Relaxed structures from a DFT study of Be on C's site in SiC (P63mc)

They can include metastable forms and reference structures, such as a clean host or a free molecule. Learned potentials proposed many of the starting structures, and made any amorphous part.

A periodic cell (BeC79Si80, net moment 2 μB), relaxed in HSE06:
160
Lattice="-6.1558 10.6622 0 7.6948 -2.6655 -10.0772 -12.3116 -5.3311 0" pbc="T T T"
Si -3.086 -5.342 -10.076
Si -0.005 -5.334 -10.073
Si -7.709 2.664 -10.072
Si 1.541 2.67 -10.076
C -6.158 -5.323 -8.186
C -3.046 -5.295 -8.183
C -7.694 -2.665 -8.19
C -4.618 -2.666 -8.189
C -1.534 -2.651 -8.191
C 1.523 -2.663 -8.192
C 4.566 -2.661 -8.203
C -9.224 -0.006 -8.182
C -6.153 0.001 -8.186
C -3.079 -0.004 -8.19
C 0.004 0.006 -8.192
C 3.082 0.001 -8.189
Be -10.742 2.669 -8.232
C -7.641 2.674 -8.179
C -4.598 2.666 -8.189
C -1.54 2.651 -8.193
C 1.544 2.672 -8.187
C -6.151 5.335 -8.184
C -3.081 5.33 -8.192
C -0.019 5.289 -8.202
Si -0.006 -3.551 -7.559
Si -6.16 -3.546 -7.555
Si -3.066 -3.529 -7.557
Si -7.688 -0.895 -7.554
Si -4.617 -0.891 -7.561
Si -1.534 -0.88 -7.563
Si 1.54 -0.886 -7.563
Si 4.62 -0.889 -7.554
Si -6.123 1.778 -7.552
Si -3.072 1.77 -7.561
Si 0.006 1.78 -7.563
Si 3.079 1.778 -7.559
Si -4.615 4.442 -7.558
Si -1.554 4.42 -7.563
Si 1.542 4.449 -7.553
Si -3.107 7.106 -7.563
Si -4.581 -6.088 -7.461
Si -9.099 1.746 -7.45
Si -7.683 4.448 -7.545
Si -0.136 7.033 -7.547
C -7.689 -6.22 -5.66
C -9.233 -3.553 -5.665
C -6.158 -3.552 -5.66
C -3.077 -3.549 -5.665
C -10.769 -0.881 -5.659
C -7.693 -0.892 -5.659
C -4.62 -0.891 -5.669
C -1.538 -0.886 -5.671
C 1.541 -0.888 -5.67
C -12.324 1.771 -5.656
C -6.144 1.778 -5.657
C -3.075 1.776 -5.668
C 0.003 1.781 -5.67
C -4.615 4.443 -5.662
C -1.54 4.444 -5.671
C -6.156 7.109 -5.666
C -3.078 7.108 -5.67
C -9.191 1.762 -5.587
C -7.693 4.443 -5.649
C -10.766 4.48 -5.598
Si -3.082 -0.003 -5.053
Si 0.001 0.002 -5.051
Si -10.764 2.668 -5.051
Si -1.537 2.669 -5.051
Si -6.164 -5.32 -5.014
Si -7.696 -2.667 -5.035
Si -4.618 -2.665 -5.039
Si -1.541 -2.662 -5.049
Si -9.224 -0.013 -5.01
Si -6.154 -0.001 -5.038
Si 3.079 -0.001 -5.044
Si -7.67 2.67 -5.005
Si -4.608 2.667 -5.037
Si 1.54 2.669 -5.044
Si -9.22 5.347 -5.011
Si -6.152 5.334 -5.036
Si -3.077 5.332 -5.041
Si -0.001 5.325 -5.033
Si -4.614 7.997 -5.049
Si -1.546 7.999 -5.033
C -9.233 -5.333 -3.158
C -10.774 -2.663 -3.158
C -4.622 -2.667 -3.151
C -6.16 -0.002 -3.15
C -3.092 -0.006 -3.173
C -0.006 -0.002 -3.165
C -10.775 2.664 -3.153
C -1.54 2.675 -3.17
C -3.077 5.333 -3.151
C -7.705 7.991 -3.169
C -4.61 7.994 -3.168
C -7.699 -2.668 -3.146
C -12.313 -0.002 -3.146
C -9.235 -0.009 -3.131
C -13.853 2.667 -3.146
C -7.684 2.671 -3.127
C -4.614 2.668 -3.149
C -12.32 5.334 -3.133
C -9.229 5.334 -3.133
C -6.152 5.334 -3.147
Si -1.562 0.897 -2.565
Si -6.159 8.866 -2.561
Si -10.772 -4.441 -2.54
Si -7.702 -4.442 -2.509
Si -12.313 -1.781 -2.522
Si -9.237 -1.783 -2.509
Si -6.16 -1.778 -2.518
Si -3.081 -1.778 -2.53
Si -13.852 0.889 -2.517
Si -10.775 0.888 -2.516
Si -7.695 0.888 -2.512
Si -4.622 0.889 -2.525
Si -15.394 3.556 -2.52
Si -12.313 3.553 -2.516
Si -9.235 3.552 -2.515
Si -6.148 3.559 -2.508
Si -3.075 3.555 -2.52
Si -10.775 6.22 -2.514
Si -7.692 6.22 -2.515
Si -4.614 6.223 -2.519
C -10.775 -4.443 -0.652
C -1.592 0.907 -0.699
C -6.166 8.839 -0.693
C -12.314 -1.782 -0.625
C -9.24 -1.783 -0.617
C -6.161 -1.779 -0.624
C -13.852 0.889 -0.623
C -10.778 0.886 -0.623
C -7.7 0.888 -0.622
C -4.631 0.889 -0.631
C -9.238 3.549 -0.623
C -15.395 3.556 -0.623
C -12.315 3.553 -0.622
C -6.152 3.558 -0.617
C -3.076 3.556 -0.624
C -13.859 6.218 -0.617
C -10.776 6.219 -0.622
C -7.698 6.212 -0.625
C -4.615 6.224 -0.622
C -9.239 8.884 -0.633
Si -0.067 -0.029 -0.162
Si -12.315 -0.004 -0.001
Si -9.238 -0.001 -0.001
Si -6.164 -0.001 -0.003
Si -3.092 0.002 -0.02
Si -13.855 2.667 0
Si -10.776 2.663 0
Si -7.694 2.667 -0.002
Si -4.615 2.666 -0.001
Si -1.539 2.657 -0.007
Si -12.315 5.33 0
Si -9.237 5.326 -0.004
Si -3.079 5.332 -0.002
Si -10.777 7.996 -0.004
Si -7.699 7.988 -0.018
Si -4.624 8.006 -0.003

A periodic cell (BeC79Si80, charge +1, net moment 3 μB), relaxed in HSE06:
160
Lattice="-6.1558 10.6622 0 7.6948 -2.6655 -10.0772 -12.3116 -5.3311 0" pbc="T T T"
Si 0 -5.331 -10.075
C -6.179 -5.303 -8.192
C -3.053 -5.298 -8.19
C -7.698 -2.667 -8.192
C -4.618 -2.663 -8.188
C -1.534 -2.652 -8.191
C 1.524 -2.663 -8.191
C 4.575 -2.661 -8.193
C -9.22 -0.033 -8.192
C -6.153 0 -8.187
C -3.078 -0.002 -8.189
C 0.002 0.004 -8.191
C 3.077 0 -8.188
Be -10.776 2.664 -8.227
C -7.653 2.672 -8.189
C -4.602 2.666 -8.19
C -1.541 2.652 -8.192
C 1.54 2.667 -8.187
C -6.156 5.332 -8.186
C -3.082 5.329 -8.189
C -0.017 5.294 -8.193
Si -0.007 -3.552 -7.558
Si -6.165 -3.53 -7.553
Si -3.066 -3.522 -7.555
Si -7.678 -0.908 -7.552
Si -4.614 -0.888 -7.558
Si -1.535 -0.88 -7.56
Si 1.536 -0.887 -7.56
Si -6.121 1.774 -7.552
Si -3.074 1.77 -7.558
Si 0.002 1.776 -7.56
Si 3.076 1.776 -7.558
Si -4.619 4.441 -7.556
Si -1.56 4.415 -7.556
Si -3.113 7.104 -7.556
Si -4.615 -6.031 -7.486
Si 4.609 -0.886 -7.549
Si -9.069 1.685 -7.486
Si -7.687 4.448 -7.546
Si 1.538 4.436 -7.549
Si -0.169 7.011 -7.487
C -7.692 -6.222 -5.659
C -9.233 -3.553 -5.664
C -6.158 -3.551 -5.661
C -3.078 -3.55 -5.664
C -10.773 -0.884 -5.659
C -7.693 -0.891 -5.66
C -4.619 -0.89 -5.665
C -1.539 -0.886 -5.666
C 1.539 -0.889 -5.666
C -6.15 1.777 -5.66
C -3.077 1.775 -5.665
C 0.001 1.779 -5.666
C -7.695 4.443 -5.655
C -4.617 4.442 -5.662
C -1.542 4.44 -5.665
C -6.159 7.108 -5.664
C -3.082 7.107 -5.664
C -12.335 1.764 -5.628
C -9.211 1.766 -5.626
C -10.772 4.468 -5.627
Si -6.169 -5.32 -5.019
Si -7.697 -2.666 -5.034
Si -4.618 -2.663 -5.037
Si -1.54 -2.663 -5.045
Si -9.23 -0.016 -5.019
Si -6.154 -0.001 -5.036
Si -3.081 -0.002 -5.047
Si 0 0.001 -5.049
Si 3.078 0 -5.045
Si -10.773 2.666 -5.047
Si -7.676 2.672 -5.018
Si -4.612 2.666 -5.036
Si -1.54 2.664 -5.046
Si 1.539 2.666 -5.045
Si -9.22 5.344 -5.019
Si -6.153 5.333 -5.036
Si -3.08 5.33 -5.038
Si -0.005 5.314 -5.02
Si -4.619 7.996 -5.046
Si -1.557 8.002 -5.02
C -9.227 -5.333 -3.158
C -10.771 -2.658 -3.158
C -3.086 -0.003 -3.161
C 0 0.001 -3.153
C -10.773 2.665 -3.157
C -1.54 2.672 -3.159
C -3.077 5.332 -3.15
C -7.701 7.993 -3.159
C -4.612 7.993 -3.159
C -7.696 -2.666 -3.147
C -4.619 -2.666 -3.149
C -12.313 -0.004 -3.14
C -9.233 -0.002 -3.14
C -6.158 0 -3.149
C -13.854 2.667 -3.14
C -7.69 2.668 -3.139
C -4.616 2.666 -3.149
C -12.314 5.333 -3.139
C -9.231 5.333 -3.14
C -6.154 5.332 -3.149
Si -10.756 -4.432 -2.558
Si -1.558 0.898 -2.559
Si -6.157 8.866 -2.558
Si -7.694 -4.44 -2.514
Si -12.312 -1.779 -2.519
Si -9.232 -1.777 -2.514
Si -6.157 -1.777 -2.517
Si -3.081 -1.778 -2.525
Si -13.853 0.888 -2.515
Si -10.773 0.889 -2.517
Si -7.693 0.889 -2.515
Si -4.621 0.89 -2.521
Si -15.392 3.556 -2.519
Si -12.311 3.554 -2.516
Si -9.234 3.553 -2.517
Si -6.152 3.557 -2.513
Si -3.08 3.556 -2.521
Si -10.772 6.222 -2.515
Si -7.692 6.218 -2.516
Si -4.616 6.218 -2.521
C -10.745 -4.426 -0.659
C -1.568 0.904 -0.661
C -6.157 8.854 -0.66
C -12.312 -1.778 -0.624
C -9.233 -1.775 -0.622
C -6.158 -1.777 -0.623
C -13.851 0.889 -0.622
C -10.774 0.889 -0.624
C -7.695 0.891 -0.624
C -4.621 0.889 -0.626
C -15.39 3.555 -0.623
C -12.311 3.554 -0.623
C -9.235 3.552 -0.625
C -6.154 3.556 -0.621
C -3.078 3.555 -0.626
C -13.849 6.22 -0.621
C -10.771 6.22 -0.623
C -7.695 6.218 -0.623
C -4.616 6.22 -0.626
C -9.236 8.885 -0.627
Si -0.001 0 -0.258
Si -10.772 -2.655 -0.005
Si -12.312 0.003 -0.002
Si -9.233 0.005 -0.002
Si -6.161 0 -0.002
Si -3.089 -0.005 -0.009
Si -13.848 2.665 -0.001
Si -10.772 2.665 0
Si -7.694 2.667 -0.002
Si -4.617 2.666 -0.001
Si -1.54 2.675 -0.008
Si -15.38 5.327 -0.005
Si -12.308 5.331 -0.001
Si -9.235 5.327 -0.003
Si -6.155 5.332 0
Si -3.078 5.331 -0.004
Si -10.777 7.995 -0.002
Si -7.705 7.991 -0.008
Si -4.609 7.992 -0.007

A periodic cell (BeC79Si80, charge +2), relaxed in HSE06:
160
Lattice="-6.1558 10.6622 0 7.6948 -2.6655 -10.0772 -12.3116 -5.3311 0" pbc="T T T"
Si -6.147 -5.33 -10.059
Si -3.088 -5.34 -10.065
Si -4.609 -2.672 -10.074
Si -1.542 -2.674 -10.073
Si 4.617 -2.663 -10.065
Si -3.069 -0.003 -10.075
Be 1.628 6.228 -8.874
C -3.156 -5.435 -8.176
C -6.209 -5.292 -8.18
C -7.706 -2.66 -8.195
C -4.622 -2.669 -8.185
C -1.564 -2.696 -8.184
C 1.525 -2.664 -8.188
C 4.581 -2.621 -8.187
C -9.246 -0.034 -8.239
C -6.152 -0.001 -8.196
C -3.073 0.011 -8.187
C -0.018 -0.008 -8.188
C 3.043 0.017 -8.192
C -7.649 2.668 -8.216
C -4.598 2.673 -8.193
C -1.511 2.709 -8.19
C 1.529 2.658 -8.196
C -6.165 5.326 -8.188
C -3.06 5.352 -8.192
C 0.106 5.468 -8.212
Si -0.011 -3.559 -7.558
Si -7.67 -0.904 -7.563
Si -4.605 -0.889 -7.554
Si -1.553 -0.905 -7.556
Si 1.519 -0.888 -7.557
Si 4.57 -0.845 -7.555
Si -9.097 1.742 -7.594
Si -6.116 1.771 -7.557
Si -3.06 1.795 -7.555
Si -0.009 1.766 -7.555
Si 3.072 1.779 -7.555
Si -7.71 4.439 -7.554
Si -4.611 4.447 -7.557
Si -1.514 4.499 -7.558
Si -3.091 7.123 -7.551
Si -4.794 -6.278 -7.459
Si -3.112 -3.598 -7.55
Si -6.166 -3.535 -7.547
Si 1.538 4.376 -7.507
Si 0.013 7.412 -7.454
C -7.701 -6.209 -5.661
C -3.085 -3.557 -5.659
C -9.238 -3.547 -5.664
C -6.165 -3.54 -5.656
C -10.776 -0.888 -5.654
C -7.704 -0.875 -5.678
C -4.616 -0.883 -5.66
C -1.542 -0.891 -5.66
C 1.536 -0.888 -5.661
C -9.26 1.796 -5.717
C -6.155 1.782 -5.669
C -3.071 1.785 -5.663
C 0.001 1.775 -5.661
C -7.702 4.445 -5.666
C -4.612 4.446 -5.666
C -1.521 4.457 -5.674
C -6.159 7.107 -5.663
C -3.078 7.114 -5.66
C -12.318 1.797 -5.615
C -10.791 4.47 -5.599
Si -7.691 2.677 -5.05
Si -6.174 -5.309 -5.012
Si -7.702 -2.656 -5.037
Si -4.621 -2.661 -5.037
Si -1.544 -2.668 -5.048
Si -12.313 0.012 -5.028
Si -9.238 0.006 -5.046
Si -6.154 0.006 -5.04
Si -3.075 0.006 -5.039
Si -0.003 -0.006 -5.045
Si 3.073 0.005 -5.044
Si -13.866 2.682 -5.021
Si -10.781 2.691 -5.011
Si -4.612 2.67 -5.04
Si -1.533 2.668 -5.042
Si 1.536 2.658 -5.031
Si -9.236 5.34 -5.026
Si -6.156 5.33 -5.048
Si -3.073 5.335 -5.047
Si -4.62 7.996 -5.048
C -9.224 -5.331 -3.157
C -10.773 -2.664 -3.151
C -9.235 0.006 -3.16
C -6.156 0.001 -3.153
C -7.701 2.66 -3.162
C -4.615 2.664 -3.153
C -6.156 5.324 -3.158
C -3.064 5.32 -3.16
C -7.698 -2.658 -3.15
C -4.617 -2.663 -3.149
C -12.305 -0.002 -3.146
C -3.07 0.005 -3.142
C 0.009 -0.011 -3.14
C -13.844 2.666 -3.143
C -10.762 2.664 -3.137
C -1.531 2.66 -3.145
C -12.314 5.338 -3.135
C -9.23 5.331 -3.141
C -7.696 7.994 -3.147
C -4.606 7.986 -3.149
Si -10.753 -4.44 -2.551
Si -6.147 8.863 -2.561
Si -7.688 -4.434 -2.519
Si -12.309 -1.778 -2.514
Si -9.235 -1.775 -2.517
Si -6.157 -1.774 -2.52
Si -3.085 -1.772 -2.532
Si -13.844 0.884 -2.521
Si -10.769 0.889 -2.511
Si -7.694 0.887 -2.521
Si -4.617 0.89 -2.52
Si -1.528 0.884 -2.52
Si -6.157 3.546 -2.529
Si -3.074 3.544 -2.523
Si -15.373 3.555 -2.539
Si -12.304 3.558 -2.515
Si -9.228 3.555 -2.513
Si -10.769 6.223 -2.517
Si -7.692 6.211 -2.531
Si -4.608 6.193 -2.549
C -10.722 -4.443 -0.651
C -4.6 6.166 -0.652
C -12.31 -1.787 -0.618
C -9.243 -1.786 -0.616
C -6.159 -1.776 -0.624
C -13.843 0.878 -0.626
C -10.77 0.884 -0.619
C -7.698 0.883 -0.625
C -4.609 0.886 -0.624
C -1.497 0.863 -0.575
C -15.357 3.549 -0.642
C -6.161 3.546 -0.631
C -3.07 3.53 -0.627
C -12.298 3.554 -0.624
C -9.229 3.554 -0.62
C -13.834 6.221 -0.629
C -10.763 6.224 -0.623
C -7.691 6.207 -0.629
C -6.129 8.822 -0.628
C -9.242 8.895 -0.631
Si 0.094 -0.017 -0.145
Si -4.512 7.908 -0.103
Si -7.755 7.964 -0.064
Si -7.697 -2.665 0.001
Si -6.158 -0.001 0
Si -13.819 2.653 -0.008
Si -7.699 2.657 0
Si -4.622 2.662 -0.004
Si -15.35 5.327 -0.022
Si -12.297 5.332 -0.004
Si -9.235 5.326 -0.001
Si -6.156 5.313 -0.009
Si -3.055 5.3 -0.006
Si -10.783 7.999 -0.004

A periodic cell (BeC79Si80, charge +4), relaxed in HSE06:
160
Lattice="-6.1558 10.6622 0 7.6948 -2.6655 -10.0772 -12.3116 -5.3311 0" pbc="T T T"
Be 1.539 6.225 -8.813
C -6.165 -5.338 -8.199
C -3.07 -5.342 -8.198
C -7.71 -2.662 -8.196
C -4.618 -2.662 -8.189
C -1.535 -2.668 -8.19
C 1.54 -2.665 -8.189
C 4.619 -2.651 -8.2
C -9.289 0.018 -8.219
C -6.169 0.006 -8.194
C -3.079 0.003 -8.188
C -0.002 -0.008 -8.187
C 3.079 -0.007 -8.188
C 1.538 2.64 -8.191
C -7.695 2.682 -8.2
C -4.615 2.669 -8.192
C -1.528 2.669 -8.193
C -6.152 5.332 -8.187
C -3.065 5.335 -8.193
C 0.056 5.349 -8.219
Si 0.001 -3.554 -7.552
Si -4.614 -0.881 -7.553
Si -1.542 -0.888 -7.554
Si 1.534 -0.892 -7.553
Si -3.079 1.776 -7.554
Si -0.008 1.754 -7.55
Si -4.616 4.441 -7.553
Si -4.616 -5.96 -7.466
Si -6.159 -3.517 -7.545
Si -3.071 -3.516 -7.545
Si -7.67 -0.902 -7.548
Si 4.601 -0.878 -7.54
Si -9.071 1.736 -7.467
Si -6.128 1.773 -7.547
Si 3.078 1.758 -7.549
Si 1.538 4.337 -7.487
Si -1.566 4.422 -7.55
Si -7.675 4.457 -7.54
Si -3.105 7.102 -7.547
Si -0.162 7.063 -7.468
C -7.696 -6.22 -5.658
C -9.234 -3.557 -5.661
C -6.16 -3.551 -5.663
C -3.078 -3.553 -5.657
C -7.704 -0.883 -5.672
C -4.622 -0.888 -5.664
C -1.542 -0.89 -5.657
C 1.538 -0.891 -5.656
C -12.308 1.777 -5.651
C -6.156 1.779 -5.663
C -3.077 1.779 -5.664
C 0 1.771 -5.656
C -10.774 4.447 -5.662
C -7.691 4.443 -5.659
C -4.612 4.443 -5.663
C -1.529 4.446 -5.672
C -6.156 7.108 -5.658
C -3.077 7.109 -5.658
C -10.772 -0.899 -5.641
C -9.236 1.779 -5.65
Si -6.181 -5.318 -5.02
Si -7.701 -2.666 -5.033
Si -4.62 -2.66 -5.034
Si -1.535 -2.663 -5.04
Si -9.231 -0.018 -5.015
Si -6.153 0.003 -5.034
Si -3.083 0.001 -5.046
Si -0.004 -0.008 -5.045
Si 3.072 0 -5.039
Si 1.538 2.643 -5.024
Si -10.772 2.671 -5.025
Si -7.67 2.68 -5.017
Si -4.612 2.668 -5.036
Si -1.54 2.66 -5.043
Si -9.208 5.342 -5.022
Si -6.145 5.332 -5.038
Si -3.079 5.329 -5.038
Si -0.002 5.312 -5.017
Si -4.622 7.997 -5.041
Si -1.559 8.009 -5.021
C -7.696 -2.663 -3.15
C -4.621 -2.667 -3.152
C -6.16 -0.001 -3.151
C -3.085 0 -3.153
C -10.772 2.667 -3.157
C -1.539 2.67 -3.153
C -6.155 5.325 -3.151
C -3.073 5.327 -3.153
C -9.228 -5.332 -3.149
C -10.772 -2.665 -3.143
C -12.31 0.001 -3.147
C -9.235 0.001 -3.145
C 0 -0.004 -3.126
C -13.845 2.663 -3.148
C -7.696 2.663 -3.145
C -4.618 2.664 -3.149
C -12.31 5.331 -3.147
C -9.237 5.327 -3.149
C -7.697 7.993 -3.133
C -4.614 7.993 -3.133
Si -10.753 -4.435 -2.552
Si -1.561 0.899 -2.559
Si -6.157 8.87 -2.566
Si -7.69 -4.436 -2.519
Si -12.313 -1.776 -2.522
Si -9.228 -1.776 -2.515
Si -6.159 -1.775 -2.52
Si -3.094 -1.775 -2.538
Si -13.851 0.885 -2.519
Si -10.771 0.889 -2.515
Si -7.692 0.887 -2.514
Si -4.626 0.89 -2.523
Si -6.154 3.548 -2.517
Si -15.377 3.556 -2.534
Si -12.308 3.556 -2.516
Si -9.232 3.551 -2.515
Si -3.083 3.552 -2.524
Si -10.773 6.222 -2.519
Si -7.694 6.202 -2.533
Si -4.615 6.2 -2.536
C -10.752 -4.432 -0.62
C -12.312 -1.775 -0.625
C -9.233 -1.777 -0.622
C -6.162 -1.778 -0.625
C -13.85 0.886 -0.625
C -10.772 0.889 -0.625
C -7.694 0.886 -0.623
C -4.619 0.885 -0.625
C -1.561 0.899 -0.623
C -9.234 3.547 -0.625
C -6.156 3.548 -0.622
C -3.079 3.548 -0.625
C -15.369 3.558 -0.635
C -12.305 3.554 -0.626
C -13.85 6.22 -0.624
C -10.773 6.218 -0.625
C -7.697 6.195 -0.634
C -4.615 6.195 -0.634
C -9.255 8.889 -0.636
C -6.156 8.871 -0.56
Si 0 0.05 -0.294
Si -16.839 2.61 -0.08
Si -7.786 7.941 -0.081
Si -7.695 -2.664 0
Si -13.85 -2.642 -0.016
Si -10.771 -2.638 -0.015
Si -12.307 0.008 -0.005
Si -9.232 0.004 -0.003
Si -6.162 -0.003 -0.003
Si -3.101 -0.005 -0.014
Si -13.827 2.659 -0.007
Si -10.769 2.663 0
Si -7.697 2.658 0
Si -4.62 2.66 -0.002
Si -15.367 5.328 -0.012
Si -12.309 5.329 -0.004
Si -9.248 5.313 -0.006
Si -6.157 5.311 -0.005
Si -3.066 5.318 -0.01
Si -10.796 7.989 -0.007

A periodic cell (BeC79Si80, charge -2), relaxed in HSE06:
160
Lattice="-6.1558 10.6622 0 7.6948 -2.6655 -10.0772 -12.3116 -5.3311 0" pbc="T T T"
Si -3.082 -5.333 -10.072
Si 0.004 -5.329 -10.075
Si 1.549 -2.661 -10.071
Si 7.683 -2.659 -10.065
Si 3.079 -0.015 -10.068
Si 6.155 -0.014 -10.066
Si -7.693 2.666 -10.076
Si -1.535 2.673 -10.075
Si 1.538 2.665 -10.074
Si 4.615 2.659 -10.076
Si -3.068 5.338 -10.069
Si -0.011 5.34 -10.068
Si 3.072 5.334 -10.075
C -6.124 -5.274 -8.184
C -3.079 -5.33 -8.184
C -7.697 -2.662 -8.188
C -1.565 -2.667 -8.19
C 1.471 -2.669 -8.189
Be 4.615 -2.666 -8.175
C -4.614 -2.642 -8.19
C -9.228 -0.001 -8.186
C -6.157 -0.005 -8.189
C -3.074 0.007 -8.192
C 0 0 -8.188
C 3.05 0.05 -8.186
C -4.622 2.644 -8.191
C -10.706 2.665 -8.182
C -7.671 2.662 -8.188
C -1.535 2.668 -8.187
C 1.542 2.668 -8.188
C -6.164 5.326 -8.189
C -3.114 5.276 -8.188
C 0.031 5.283 -8.185
Si -4.629 -6.226 -7.558
Si -3.091 -3.553 -7.562
Si -0.023 -3.551 -7.563
Si -6.147 -3.537 -7.562
Si -7.697 -0.892 -7.562
Si -4.611 -0.88 -7.563
Si -1.538 -0.889 -7.565
Si 1.551 -0.898 -7.562
Si -9.212 1.781 -7.559
Si -6.149 1.769 -7.561
Si -3.072 1.782 -7.564
Si 0.004 1.779 -7.563
Si 3.066 1.783 -7.56
Si -7.697 4.44 -7.561
Si -4.624 4.422 -7.563
Si 1.54 4.431 -7.56
Si -1.538 4.46 -7.562
Si 4.618 -0.825 -7.536
Si -3.138 7.075 -7.537
Si 0.056 7.079 -7.536
C -3.083 -3.554 -5.666
C -9.238 -3.549 -5.659
C -6.155 -3.545 -5.665
C -10.769 -0.894 -5.66
C -7.696 -0.89 -5.667
C -4.614 -0.884 -5.67
C -1.538 -0.889 -5.671
C 1.546 -0.894 -5.662
C -9.223 1.776 -5.66
C -6.153 1.774 -5.665
C -3.075 1.78 -5.67
C 0.001 1.777 -5.666
C -10.778 4.441 -5.656
C -7.697 4.441 -5.663
C -4.624 4.436 -5.667
C -1.539 4.452 -5.662
C -6.166 7.105 -5.667
C -7.695 -6.177 -5.613
C -12.273 1.757 -5.613
C -3.117 7.086 -5.614
Si -1.54 7.997 -5.091
Si -9.229 -5.325 -5.027
Si -6.161 -5.323 -5.028
Si -7.697 -2.667 -5.041
Si -4.622 -2.663 -5.045
Si -1.539 -2.667 -5.047
Si -12.304 0.002 -5.028
Si -9.235 -0.001 -5.042
Si -6.158 -0.004 -5.047
Si -3.074 0.003 -5.045
Si 0.009 -0.005 -5.049
Si -10.767 2.659 -5.028
Si -7.691 2.664 -5.039
Si -4.615 2.667 -5.046
Si -1.537 2.677 -5.048
Si 1.539 2.666 -5.037
Si -9.24 5.329 -5.042
Si -6.156 5.331 -5.043
Si -3.088 5.331 -5.029
Si -4.623 7.988 -5.028
C -4.623 -2.667 -3.164
C -9.235 -0.001 -3.15
C -6.163 -0.005 -3.166
C -3.078 0.001 -3.165
C 0.005 -0.003 -3.165
C -13.851 2.665 -3.161
C -4.615 2.67 -3.165
C -1.539 2.672 -3.165
C -9.231 5.334 -3.151
C -6.155 5.331 -3.152
C -7.69 7.996 -3.165
C -9.241 -5.327 -3.136
C -10.776 -2.667 -3.146
C -7.697 -2.666 -3.149
C -12.312 -0.007 -3.137
C -10.763 2.671 -3.137
C -7.691 2.666 -3.15
C -12.304 5.336 -3.138
C -3.08 5.322 -3.137
C -4.626 8 -3.137
Si -10.777 -4.444 -2.511
Si -7.695 -4.444 -2.517
Si -12.315 -1.779 -2.511
Si -9.236 -1.779 -2.517
Si -6.155 -1.777 -2.519
Si -3.078 -1.787 -2.537
Si -13.852 0.892 -2.523
Si -10.775 0.89 -2.518
Si -7.694 0.887 -2.519
Si -4.627 0.893 -2.537
Si -1.528 0.895 -2.537
Si -3.077 3.548 -2.514
Si -15.388 3.552 -2.522
Si -12.316 3.552 -2.524
Si -9.229 3.558 -2.513
Si -6.151 3.554 -2.518
Si -10.77 6.223 -2.513
Si -7.692 6.224 -2.519
Si -4.616 6.22 -2.516
Si -6.161 8.889 -2.514
C -4.645 0.902 -0.68
C -1.511 0.904 -0.679
C -9.235 8.855 -0.679
C -10.771 -4.443 -0.62
C -12.312 -1.775 -0.62
C -9.235 -1.778 -0.623
C -6.155 -1.777 -0.625
C -13.853 0.888 -0.624
C -10.774 0.891 -0.625
C -7.7 0.887 -0.627
C -3.078 3.547 -0.62
C -15.39 3.554 -0.623
C -12.313 3.551 -0.626
C -9.229 3.558 -0.621
C -6.154 3.556 -0.627
C -13.848 6.22 -0.623
C -10.772 6.218 -0.623
C -7.691 6.221 -0.627
C -4.617 6.22 -0.622
C -6.16 8.889 -0.62
Si -12.313 0.001 0
Si -9.236 0.001 0
Si -3.078 0 -0.05
Si -13.853 2.663 -0.001
Si -10.771 2.669 -0.003
Si -7.689 2.665 0.001
Si -12.309 5.329 -0.001
